Relaxed structures from a DFT study of these cases:
- atomic O on the Al/Ni-terminated NiAl(110) surface; 1.4 O atoms/nm²
- subsurface interstitial O under the Al/Ni-terminated NiAl(110) surface; 1.4 O atoms/nm²
- inward diffusion of O at the Al/Ni-terminated NiAl(110) surface; 1.4 O atoms/nm²
- outward diffusion of O at the Al/Ni-terminated NiAl(110) surface; 1.4 O atoms/nm²
- the transition state for diffusion of O into the Al/Ni-terminated NiAl(110) surface; 1.4 O atoms/nm²

They can include metastable forms, forms that only their symmetry keeps from distorting, and reference structures, such as a clean host or a free molecule. Many lattices were held, and may come from another functional. Learned potentials proposed many of the starting structures, and made any amorphous part.

A slab (36 Al, 36 Ni and 1 O atoms), relaxed in rev-vdW-DF2 with the first 24 atoms held:
73
Lattice="8.6358 0 0 -2.8786 8.1419 0 0 0 23.7" pbc="T T F"
Ni 0 0 5.5
Al 6.237 0.678 5.5
Ni 3.838 1.357 5.5
Al 1.439 2.035 5.5
Ni -0.96 2.714 5.5
Al 5.277 3.392 5.5
Ni 2.879 4.071 5.5
Al 0.48 4.75 5.5
Ni -1.919 5.428 5.5
Al 4.318 6.106 5.5
Ni 1.919 6.785 5.5
Al -0.48 7.463 5.5
Al 4.318 0 7.535
Ni 1.919 0.678 7.535
Al -0.48 1.357 7.535
Ni 5.757 2.035 7.535
Al 3.358 2.714 7.535
Ni 0.959 3.392 7.535
Al -1.439 4.071 7.535
Ni 4.798 4.75 7.535
Al 2.399 5.428 7.535
Ni 0 6.106 7.535
Al -2.399 6.785 7.535
Ni 3.838 7.463 7.535
Ni 0.001 0.009 9.559
Al 6.235 0.68 9.572
Ni 3.832 1.354 9.561
Al 1.441 2.04 9.568
Ni -0.956 2.714 9.563
Al 5.28 3.385 9.568
Ni 2.884 4.071 9.564
Al 0.483 4.749 9.569
Ni 6.715 5.421 9.563
Al 4.317 6.111 9.566
Ni 1.918 6.787 9.57
Al -0.479 7.462 9.569
Al 4.318 0.004 11.615
Ni 1.92 0.69 11.6
Al -0.479 1.366 11.606
Ni 5.762 2.033 11.62
Al 3.37 2.712 11.601
Ni 0.977 3.395 11.613
Al -1.426 4.063 11.605
Ni 4.812 4.752 11.59
Al 2.403 5.433 11.602
Ni 0.01 6.103 11.606
Al -2.395 6.791 11.582
Ni 3.834 7.47 11.611
Al 6.228 0.676 13.647
Al 1.442 2.04 13.647
Al 5.287 3.394 13.636
Ni 2.898 4.076 13.609
Ni -1.907 5.447 13.59
Al 4.318 6.11 13.625
Al -0.48 7.469 13.606
Ni 5.756 8.133 13.607
Ni 3.821 1.373 13.66
Ni -0.935 2.715 13.667
Al 0.486 4.744 13.652
Ni 1.911 6.764 13.66
Ni 1.915 0.64 15.536
Ni 4.856 4.787 15.514
Ni -0.029 6.144 15.535
Ni 5.734 2.027 15.582
Ni 0.82 3.332 15.605
Ni 3.812 7.443 15.574
Al 8.116 1.303 15.759
Al 3.379 2.708 15.844
Al 7.155 4.085 15.752
Al 2.398 5.44 15.845
Al 6.224 6.794 15.768
Al 1.422 8.138 15.803
O 2.347 3.879 16.764

A slab (36 Al, 36 Ni and 1 O atoms), relaxed in rev-vdW-DF2 with the first 24 atoms held:
73
Lattice="8.6358 0 0 -2.8786 8.1419 0 0 0 23.7" pbc="T T F"
Ni 0 0 5.5
Al 6.237 0.678 5.5
Ni 3.838 1.357 5.5
Al 1.439 2.035 5.5
Ni -0.96 2.714 5.5
Al 5.277 3.392 5.5
Ni 2.879 4.071 5.5
Al 0.48 4.75 5.5
Ni -1.919 5.428 5.5
Al 4.318 6.106 5.5
Ni 1.919 6.785 5.5
Al -0.48 7.463 5.5
Al 4.318 0 7.535
Ni 1.919 0.678 7.535
Al -0.48 1.357 7.535
Ni 5.757 2.035 7.535
Al 3.358 2.714 7.535
Ni 0.959 3.392 7.535
Al -1.439 4.071 7.535
Ni 4.798 4.75 7.535
Al 2.399 5.428 7.535
Ni 0 6.106 7.535
Al -2.399 6.785 7.535
Ni 3.838 7.463 7.535
Ni 7.675 2.706 9.546
Ni -1.906 5.425 9.544
Ni 8.624 0.011 9.565
Al 6.233 0.682 9.561
Ni 3.832 1.356 9.577
Al 1.442 2.042 9.578
Al 5.275 3.39 9.57
Ni 2.9 4.076 9.603
Al 0.493 4.741 9.561
Al 4.324 6.105 9.566
Ni 1.926 6.788 9.558
Al -0.482 7.471 9.561
Ni 0.022 6.107 11.55
Ni 1.915 0.674 11.626
Al -0.476 1.364 11.614
Ni 5.748 2.014 11.603
Al 3.345 2.706 11.636
Ni 0.943 3.4 11.636
Al 7.202 4.041 11.56
Ni 4.775 4.738 11.613
Al 2.396 5.436 11.621
Al -2.405 6.804 11.565
Ni 3.851 7.487 11.584
Al 1.436 8.135 11.604
Ni 6.455 5.322 13.418
Ni 0.016 0.006 13.643
Al 6.261 0.69 13.645
Ni -0.947 2.726 13.645
Ni 1.97 6.828 13.605
Ni 3.85 1.317 13.662
Al 1.445 2.04 13.687
Al 5.242 3.33 13.659
Ni 2.881 4.088 13.692
Al 0.539 4.723 13.694
Al 4.274 6.13 13.666
Al -0.468 7.518 13.675
O -0.682 5.87 14.452
Ni 1.914 0.7 15.629
Ni 5.786 2.025 15.59
Ni 0.98 3.376 15.645
Ni 4.855 4.746 15.601
Ni 3.85 7.498 15.596
Al -0.456 1.364 15.797
Al 3.381 2.706 15.814
Al 4.34 0.027 15.857
Al -1.413 4.043 15.905
Al 2.465 5.422 15.854
Al -2.393 6.8 15.874
Ni 0.181 6.13 16.182

A slab (36 Al, 36 Ni and 1 O atoms), relaxed in rev-vdW-DF2 with the first 24 atoms held:
73
Lattice="8.6358 0 0 -2.8786 8.1419 0 0 0 23.7" pbc="T T F"
Ni 0 0 5.5
Al 6.237 0.678 5.5
Ni 3.838 1.357 5.5
Al 1.439 2.035 5.5
Ni -0.96 2.714 5.5
Al 5.277 3.392 5.5
Ni 2.879 4.071 5.5
Al 0.48 4.75 5.5
Ni -1.919 5.428 5.5
Al 4.318 6.106 5.5
Ni 1.919 6.785 5.5
Al -0.48 7.463 5.5
Al 4.318 0 7.535
Ni 1.919 0.678 7.535
Al -0.48 1.357 7.535
Ni 5.757 2.035 7.535
Al 3.358 2.714 7.535
Ni 0.959 3.392 7.535
Al -1.439 4.071 7.535
Ni 4.798 4.75 7.535
Al 2.399 5.428 7.535
Ni 0 6.106 7.535
Al -2.399 6.785 7.535
Ni 3.838 7.463 7.535
Ni 3.896 1.341 9.509
Al 1.416 2.029 9.478
Ni 2.911 4.117 9.509
Al 6.236 0.667 9.576
Ni 7.643 2.694 9.576
Al 5.255 3.387 9.574
Al 0.453 4.762 9.598
Ni 6.688 5.419 9.556
Al 4.302 6.112 9.579
Ni 1.919 6.787 9.552
Al -0.489 7.439 9.6
Ni 5.725 8.139 9.574
O 1.65 2.115 11.285
Al 8.12 1.345 11.645
Ni 5.681 1.986 11.615
Al 7.026 4.06 11.636
Ni 4.668 4.719 11.631
Al 2.329 5.438 11.63
Al 6.113 6.695 11.641
Ni 3.769 7.449 11.63
Al 1.399 8.1 11.629
Al 3.349 2.695 11.66
Ni -0.101 6.073 11.733
Ni 1.902 0.272 11.81
Ni 0.672 3.697 11.807
Al 6.165 0.659 13.68
Ni 3.756 1.327 13.693
Ni 7.612 2.682 13.664
Al 5.199 3.356 13.696
Ni 2.802 4.044 13.691
Ni 6.616 5.391 13.716
Al 4.238 6.085 13.689
Ni 1.859 6.767 13.696
Ni 5.688 8.132 13.674
Al 1.365 2.012 13.8
Al 0.392 4.763 13.851
Al -0.539 7.397 13.851
Ni 5.698 2.005 15.615
Ni 4.722 4.728 15.625
Ni 3.778 7.45 15.615
Ni 1.846 0.658 15.729
Ni 0.901 3.37 15.731
Al 8.077 1.337 15.846
Al 3.306 2.688 15.84
Ni -0.073 6.081 15.766
Al 7.111 4.033 15.863
Al 2.346 5.421 15.86
Al 6.148 6.759 15.86
Al 1.389 8.124 15.863

A slab (36 Al, 36 Ni and 1 O atoms), relaxed in rev-vdW-DF2 with the first 24 atoms held:
73
Lattice="8.6358 0 0 -2.8786 8.1419 0 0 0 23.7" pbc="T T F"
Ni 0 0 5.5
Al 6.237 0.678 5.5
Ni 3.838 1.357 5.5
Al 1.439 2.035 5.5
Ni -0.96 2.714 5.5
Al 5.277 3.392 5.5
Ni 2.879 4.071 5.5
Al 0.48 4.75 5.5
Ni -1.919 5.428 5.5
Al 4.318 6.106 5.5
Ni 1.919 6.785 5.5
Al -0.48 7.463 5.5
Al 4.318 0 7.535
Ni 1.919 0.678 7.535
Al -0.48 1.357 7.535
Ni 5.757 2.035 7.535
Al 3.358 2.714 7.535
Ni 0.959 3.392 7.535
Al -1.439 4.071 7.535
Ni 4.798 4.75 7.535
Al 2.399 5.428 7.535
Ni 0 6.106 7.535
Al -2.399 6.785 7.535
Ni 3.838 7.463 7.535
Ni -0.001 0 9.575
Al 6.237 0.673 9.563
Ni 3.837 1.353 9.557
Al 1.438 2.032 9.563
Ni 7.678 2.686 9.584
Al 5.274 3.392 9.554
Ni 2.877 4.071 9.554
Al 0.481 4.749 9.556
Ni -1.924 5.455 9.583
Al 4.318 6.111 9.56
Ni 1.917 6.786 9.557
Al -0.481 7.467 9.566
Al -1.44 4.071 11.519
Al 4.319 -0.001 11.607
Ni 1.932 0.684 11.588
Al -0.473 1.342 11.63
Ni 5.717 2.023 11.573
Al 3.364 2.713 11.594
Ni 0.994 3.41 11.576
Ni 4.757 4.734 11.566
Al 2.393 5.43 11.595
Ni 0.037 6.114 11.583
Al -2.404 6.799 11.632
Ni 3.825 7.457 11.584
O 7.174 4.063 13.381
Ni 3.891 1.4 13.641
Ni 2.886 4.078 13.616
Ni 1.886 6.746 13.638
Ni 0.013 0.004 13.713
Al 6.205 0.613 13.659
Al 1.529 2.03 13.653
Al 5.336 3.437 13.673
Al 0.42 4.713 13.671
Al 4.251 6.12 13.651
Al -0.425 7.537 13.663
Ni -0.796 2.312 13.865
Ni -2.048 5.841 13.871
Ni 1.96 0.712 15.648
Ni 5.787 2.035 15.608
Ni 0.967 3.376 15.62
Ni 4.812 4.783 15.624
Ni -0.008 6.108 15.609
Ni 3.825 7.441 15.646
Al 4.33 0.001 15.799
Al 3.393 2.739 15.794
Al 2.388 5.417 15.795
Al -0.453 1.299 15.996
Al -1.43 4.073 15.961
Al -2.4 6.857 16

A slab (36 Al, 36 Ni and 1 O atoms), relaxed in rev-vdW-DF2 with the first 24 atoms held:
73
Lattice="8.6358 0 0 -2.8786 8.1419 0 0 0 23.7" pbc="T T F"
Ni 0 0 5.5
Al 6.237 0.678 5.5
Ni 3.838 1.357 5.5
Al 1.439 2.035 5.5
Ni -0.96 2.714 5.5
Al 5.277 3.392 5.5
Ni 2.879 4.071 5.5
Al 0.48 4.75 5.5
Ni -1.919 5.428 5.5
Al 4.318 6.106 5.5
Ni 1.919 6.785 5.5
Al -0.48 7.463 5.5
Al 4.318 0 7.535
Ni 1.919 0.678 7.535
Al -0.48 1.357 7.535
Ni 5.757 2.035 7.535
Al 3.358 2.714 7.535
Ni 0.959 3.392 7.535
Al -1.439 4.071 7.535
Ni 4.798 4.75 7.535
Al 2.399 5.428 7.535
Ni 0 6.106 7.535
Al -2.399 6.785 7.535
Ni 3.838 7.463 7.535
Ni 3.839 1.357 9.341
Al 6.265 0.668 9.585
Al 1.414 2.047 9.585
Ni 7.651 2.718 9.592
Al 5.283 3.412 9.583
Ni 2.876 4.08 9.6
Al 0.479 4.746 9.586
Ni -1.918 5.428 9.572
Al 4.32 6.11 9.587
Ni 1.923 6.777 9.6
Al -0.483 7.444 9.583
Ni -2.851 8.138 9.592
O 3.837 1.357 11.298
Ni 0.943 3.4 11.642
Ni 4.82 4.765 11.645
Ni -0.018 6.091 11.645
Ni 3.858 7.456 11.643
Ni 1.786 0.626 11.713
Al -0.479 1.357 11.658
Ni 5.892 2.089 11.713
Al -1.434 4.083 11.652
Al 2.401 5.428 11.665
Al 6.235 6.773 11.653
Al 3.279 2.946 11.777
Al 1.52 7.912 11.774
Al 6.242 0.674 13.748
Al 1.435 2.039 13.748
Ni 7.673 2.716 13.708
Al 0.469 4.746 13.717
Ni -1.918 5.427 13.702
Al 4.33 6.108 13.718
Ni -2.874 8.139 13.708
Al 5.273 3.397 13.753
Ni 2.864 4.107 13.788
Ni 1.934 6.749 13.785
Al -0.475 7.457 13.751
Ni 3.838 1.356 13.958
Ni 1.911 0.676 15.698
Ni 5.766 2.035 15.698
Ni 0.941 3.403 15.669
Ni 4.796 4.767 15.673
Ni 0.001 6.087 15.672
Ni 3.856 7.451 15.669
Al -0.48 1.356 15.87
Al 3.345 2.738 15.931
Al 7.189 4.072 15.871
Al 2.398 5.427 15.937
Al -2.392 6.782 15.872
Al 1.452 8.115 15.93

A slab (36 Al, 36 Ni and 1 O atoms), relaxed in rev-vdW-DF2 with the first 24 atoms held:
73
Lattice="8.6358 0 0 -2.8786 8.1419 0 0 0 23.7" pbc="T T F"
Ni 0 0 5.5
Al 6.237 0.678 5.5
Ni 3.838 1.357 5.5
Al 1.439 2.035 5.5
Ni -0.96 2.714 5.5
Al 5.277 3.392 5.5
Ni 2.879 4.071 5.5
Al 0.48 4.75 5.5
Ni -1.919 5.428 5.5
Al 4.318 6.106 5.5
Ni 1.919 6.785 5.5
Al -0.48 7.463 5.5
Al 4.318 0 7.535
Ni 1.919 0.678 7.535
Al -0.48 1.357 7.535
Ni 5.757 2.035 7.535
Al 3.358 2.714 7.535
Ni 0.959 3.392 7.535
Al -1.439 4.071 7.535
Ni 4.798 4.75 7.535
Al 2.399 5.428 7.535
Ni 0 6.106 7.535
Al -2.399 6.785 7.535
Ni 3.838 7.463 7.535
Al 5.294 3.341 9.529
Al 4.301 6.158 9.529
Ni 0.005 0.026 9.572
Al 6.237 0.679 9.598
Ni 3.832 1.33 9.571
Al 1.446 2.042 9.576
Ni -0.944 2.699 9.564
Ni 2.882 4.076 9.573
Al 0.479 4.749 9.578
Ni 6.712 5.422 9.571
Ni 1.904 6.801 9.563
Al -0.487 7.457 9.576
Ni 4.804 4.751 11.305
Ni 1.917 0.677 11.614
Al -0.478 1.365 11.626
Al 3.362 2.701 11.616
Ni 0.983 3.4 11.624
Al -1.43 4.056 11.618
Al 2.386 5.445 11.616
Ni -0.025 6.1 11.625
Al 6.231 6.795 11.618
Al 1.435 8.135 11.626
Ni 5.757 2.016 11.676
Ni 3.834 7.483 11.675
O 4.752 4.733 13.263
Ni 0.009 0.013 13.646
Ni 3.828 1.343 13.647
Al 1.44 2.032 13.678
Ni -0.946 2.711 13.652
Ni 2.777 4.039 13.746
Al 0.477 4.75 13.683
Ni -1.827 5.457 13.74
Ni 1.902 6.789 13.653
Al -0.483 7.464 13.68
Al 6.235 0.678 13.753
Al 5.352 3.191 13.874
Al 4.248 6.31 13.873
Ni 1.918 0.678 15.614
Ni 0.959 3.396 15.631
Ni -0.001 6.103 15.635
Ni 5.774 1.977 15.792
Ni 3.816 7.521 15.791
Al -0.444 1.373 15.851
Al 3.348 2.689 15.872
Al -1.414 4.057 15.88
Ni 4.802 4.751 15.919
Al 2.372 5.442 15.882
Al -2.391 6.809 15.87
Al 1.401 8.125 15.853

A slab (36 Al, 36 Ni and 1 O atoms), relaxed in rev-vdW-DF2 with the first 24 atoms held:
73
Lattice="8.6358 0 0 -2.8786 8.1419 0 0 0 23.7" pbc="T T F"
Ni 0 0 5.5
Al 6.237 0.678 5.5
Ni 3.838 1.357 5.5
Al 1.439 2.035 5.5
Ni -0.96 2.714 5.5
Al 5.277 3.392 5.5
Ni 2.879 4.071 5.5
Al 0.48 4.75 5.5
Ni -1.919 5.428 5.5
Al 4.318 6.106 5.5
Ni 1.919 6.785 5.5
Al -0.48 7.463 5.5
Al 4.318 0 7.535
Ni 1.919 0.678 7.535
Al -0.48 1.357 7.535
Ni 5.757 2.035 7.535
Al 3.358 2.714 7.535
Ni 0.959 3.392 7.535
Al -1.439 4.071 7.535
Ni 4.798 4.75 7.535
Al 2.399 5.428 7.535
Ni 0 6.106 7.535
Al -2.399 6.785 7.535
Ni 3.838 7.463 7.535
Ni 8.634 0.002 9.569
Al 6.237 0.677 9.574
Ni 3.837 1.356 9.561
Al 1.439 2.038 9.561
Ni -0.958 2.713 9.563
Al 5.279 3.391 9.57
Ni 2.886 4.075 9.559
Al 0.483 4.748 9.563
Ni -1.917 5.429 9.561
Al 4.318 6.11 9.573
Ni 1.923 6.786 9.56
Al -0.48 7.464 9.56
Al 4.318 0.009 11.599
Ni 1.916 0.682 11.586
Al 8.145 1.355 11.605
Ni 5.754 2.035 11.61
Al 3.353 2.714 11.6
Ni 0.953 3.387 11.595
Al 7.194 4.073 11.598
Ni 4.791 4.748 11.604
Al 2.402 5.42 11.603
Ni 0.003 6.107 11.579
Al 6.233 6.779 11.598
Ni 3.838 7.462 11.634
Ni 3.818 1.38 13.649
Al 1.414 2.022 13.618
Ni 7.664 2.731 13.645
Al 5.269 3.389 13.619
Al 0.482 4.766 13.603
Ni 6.698 5.419 13.636
Ni 1.923 6.794 13.6
Al -0.483 7.455 13.596
Ni 5.757 8.126 13.623
Al 6.234 0.699 13.664
Ni 2.876 4.034 13.657
Al 4.314 6.085 13.663
Ni 1.911 0.618 15.535
Ni 0.949 3.416 15.531
Ni -0.002 6.14 15.549
Ni 5.823 2.113 15.633
Ni 4.889 4.724 15.633
Ni 3.824 7.462 15.567
Al -1.337 4.124 15.744
Al 2.38 5.447 15.718
Al 1.445 8.128 15.719
Al -0.461 1.352 15.754
Al 3.18 2.635 15.843
Al 6.226 6.783 15.768
O 4.595 3.148 16.765

A slab (36 Al, 36 Ni and 1 O atoms), relaxed in rev-vdW-DF2 with the first 24 atoms held:
73
Lattice="8.6358 0 0 -2.8786 8.1419 0 0 0 23.7" pbc="T T F"
Ni 0 0 5.5
Al 6.237 0.678 5.5
Ni 3.838 1.357 5.5
Al 1.439 2.035 5.5
Ni -0.96 2.714 5.5
Al 5.277 3.392 5.5
Ni 2.879 4.071 5.5
Al 0.48 4.75 5.5
Ni -1.919 5.428 5.5
Al 4.318 6.106 5.5
Ni 1.919 6.785 5.5
Al -0.48 7.463 5.5
Al 4.318 0 7.535
Ni 1.919 0.678 7.535
Al -0.48 1.357 7.535
Ni 5.757 2.035 7.535
Al 3.358 2.714 7.535
Ni 0.959 3.392 7.535
Al -1.439 4.071 7.535
Ni 4.798 4.75 7.535
Al 2.399 5.428 7.535
Ni 0 6.106 7.535
Al -2.399 6.785 7.535
Ni 3.838 7.463 7.535
Ni 0.005 0.005 9.542
Ni 7.675 2.713 9.535
Ni 6.714 5.423 9.541
Al 6.237 0.671 9.57
Ni 3.838 1.351 9.578
Al 1.447 2.035 9.573
Al 5.27 3.394 9.57
Ni 2.881 4.08 9.577
Al 0.482 4.754 9.573
Al 4.316 6.109 9.571
Ni 1.92 6.782 9.583
Al -0.477 7.463 9.575
Ni 1.927 0.657 11.641
Al 8.145 1.383 11.553
Ni 5.73 2.025 11.585
Al 3.355 2.717 11.611
Ni 0.975 3.4 11.598
Al -1.43 4.043 11.553
Ni 4.8 4.774 11.631
Al 2.397 5.429 11.614
Ni -0.013 6.122 11.634
Al -2.396 6.786 11.574
Ni 3.854 7.444 11.636
Al 1.445 8.136 11.614
Ni 8.47 0.276 13.604
Ni 7.671 2.714 13.626
Ni 2.904 4.083 13.647
Ni 6.78 5.126 13.6
Al 6.162 0.693 13.658
Ni 3.811 1.377 13.664
Al 1.458 2.078 13.671
Al 5.253 3.343 13.655
Al 0.531 4.734 13.673
Al 4.344 6.112 13.676
Ni 1.948 6.754 13.671
Al -0.36 7.484 13.688
O -1.989 6.941 14.277
Ni 5.77 2.033 15.628
Ni 1.006 3.408 15.637
Ni 4.856 4.74 15.61
Ni 3.852 7.496 15.614
Ni 1.985 0.825 15.705
Ni 0.168 6.027 15.716
Al 4.335 0.005 15.814
Al 3.412 2.76 15.82
Al 2.499 5.423 15.821
Al -0.465 1.398 15.866
Al -1.395 4.049 15.862
Al -2.387 6.787 16.071

A slab (36 Al, 36 Ni and 1 O atoms), relaxed in rev-vdW-DF2 with the first 24 atoms held:
73
Lattice="8.6358 0 0 -2.8786 8.1419 0 0 0 23.7" pbc="T T F"
Ni 0 0 5.5
Al 6.237 0.678 5.5
Ni 3.838 1.357 5.5
Al 1.439 2.035 5.5
Ni -0.96 2.714 5.5
Al 5.277 3.392 5.5
Ni 2.879 4.071 5.5
Al 0.48 4.75 5.5
Ni -1.919 5.428 5.5
Al 4.318 6.106 5.5
Ni 1.919 6.785 5.5
Al -0.48 7.463 5.5
Al 4.318 0 7.535
Ni 1.919 0.678 7.535
Al -0.48 1.357 7.535
Ni 5.757 2.035 7.535
Al 3.358 2.714 7.535
Ni 0.959 3.392 7.535
Al -1.439 4.071 7.535
Ni 4.798 4.75 7.535
Al 2.399 5.428 7.535
Ni 0 6.106 7.535
Al -2.399 6.785 7.535
Ni 3.838 7.463 7.535
Al 6.239 0.677 9.568
Ni 3.833 1.348 9.563
Al 1.438 2.04 9.564
Ni 7.673 2.715 9.57
Al 5.277 3.39 9.567
Ni 2.878 4.08 9.559
Al 0.476 4.75 9.572
Ni 6.709 5.425 9.56
Al 4.318 6.11 9.566
Ni 1.921 6.784 9.563
Al -0.479 7.455 9.567
Ni -2.875 8.141 9.563
Ni 1.934 0.682 11.586
Al -0.476 1.36 11.602
Ni 5.768 2.03 11.603
Al 3.362 2.719 11.581
Ni 0.957 3.398 11.609
Al -1.439 4.074 11.613
Ni 4.797 4.762 11.595
Al 2.399 5.436 11.605
Ni 0.004 6.103 11.617
Al -2.387 6.783 11.601
Ni 3.857 7.465 11.61
Al 1.451 8.133 11.604
Ni 0.022 0.004 13.608
Al 6.244 0.672 13.649
Ni 3.851 1.377 13.586
Al 1.439 2.037 13.62
Al 5.278 3.398 13.599
Ni 2.878 4.06 13.605
Al 0.472 4.747 13.641
Al 4.32 6.11 13.642
Al -0.468 7.464 13.632
Ni 7.667 2.694 13.66
Ni 6.702 5.442 13.66
Ni 1.943 6.785 13.664
Ni 1.976 0.717 15.509
Ni 5.729 2.075 15.529
Ni 4.797 4.708 15.53
Ni 0.933 3.373 15.569
Ni -0.021 6.092 15.579
Ni 3.697 7.399 15.601
Al 4.276 0.011 15.747
Al 3.347 2.721 15.767
Al 7.18 4.065 15.814
Al 2.358 5.371 15.759
Al -2.374 6.776 15.849
Al -0.479 1.373 15.852
O 5.223 7.947 16.759

A slab (36 Al, 36 Ni and 1 O atoms), relaxed in rev-vdW-DF2 with the first 24 atoms held:
73
Lattice="8.6358 0 0 -2.8786 8.1419 0 0 0 23.7" pbc="T T F"
Ni 0 0 5.5
Al 6.237 0.678 5.5
Ni 3.838 1.357 5.5
Al 1.439 2.035 5.5
Ni -0.96 2.714 5.5
Al 5.277 3.392 5.5
Ni 2.879 4.071 5.5
Al 0.48 4.75 5.5
Ni -1.919 5.428 5.5
Al 4.318 6.106 5.5
Ni 1.919 6.785 5.5
Al -0.48 7.463 5.5
Al 4.318 0 7.535
Ni 1.919 0.678 7.535
Al -0.48 1.357 7.535
Ni 5.757 2.035 7.535
Al 3.358 2.714 7.535
Ni 0.959 3.392 7.535
Al -1.439 4.071 7.535
Ni 4.798 4.75 7.535
Al 2.399 5.428 7.535
Ni 0 6.106 7.535
Al -2.399 6.785 7.535
Ni 3.838 7.463 7.535
Ni 0.004 0.001 9.562
Al 6.239 0.682 9.573
Ni 3.844 1.359 9.56
Al 1.441 2.037 9.561
Ni -0.959 2.716 9.569
Al 5.28 3.392 9.574
Ni 2.879 4.071 9.561
Al 0.481 4.752 9.562
Ni -1.915 5.428 9.563
Al 4.321 6.106 9.571
Ni 1.928 6.789 9.56
Al -0.475 7.462 9.563
Ni 1.924 0.679 11.58
Al 8.154 1.352 11.599
Ni 5.76 2.035 11.633
Al 3.36 2.723 11.6
Ni 0.959 3.397 11.587
Al 7.188 4.07 11.604
Ni 4.796 4.75 11.612
Al 2.395 5.429 11.601
Ni -0.005 6.102 11.594
Al -2.4 6.787 11.599
Ni 3.834 7.462 11.606
Al 1.445 8.134 11.602
Ni 3.842 1.365 13.601
Al 1.439 2.027 13.596
Ni 7.679 2.7 13.623
Al 0.456 4.737 13.618
Ni 6.707 5.442 13.646
Al 4.31 6.104 13.623
Al -0.478 7.479 13.603
Ni 5.739 8.135 13.638
Al 6.234 0.659 13.663
Al 5.275 3.411 13.663
Ni 2.859 4.093 13.651
Ni 1.916 6.751 13.658
Ni 1.915 0.71 15.549
Ni 0.952 3.333 15.536
Ni -0.012 6.131 15.533
Ni 5.743 2.033 15.57
Ni 4.865 4.816 15.636
Ni 3.923 7.449 15.637
Al 4.298 0.019 15.721
Al 3.362 2.699 15.721
Al -2.301 6.835 15.742
Al 8.147 1.359 15.77
Al -1.421 4.067 15.757
Al 2.222 5.351 15.841
O 3.639 5.863 16.759
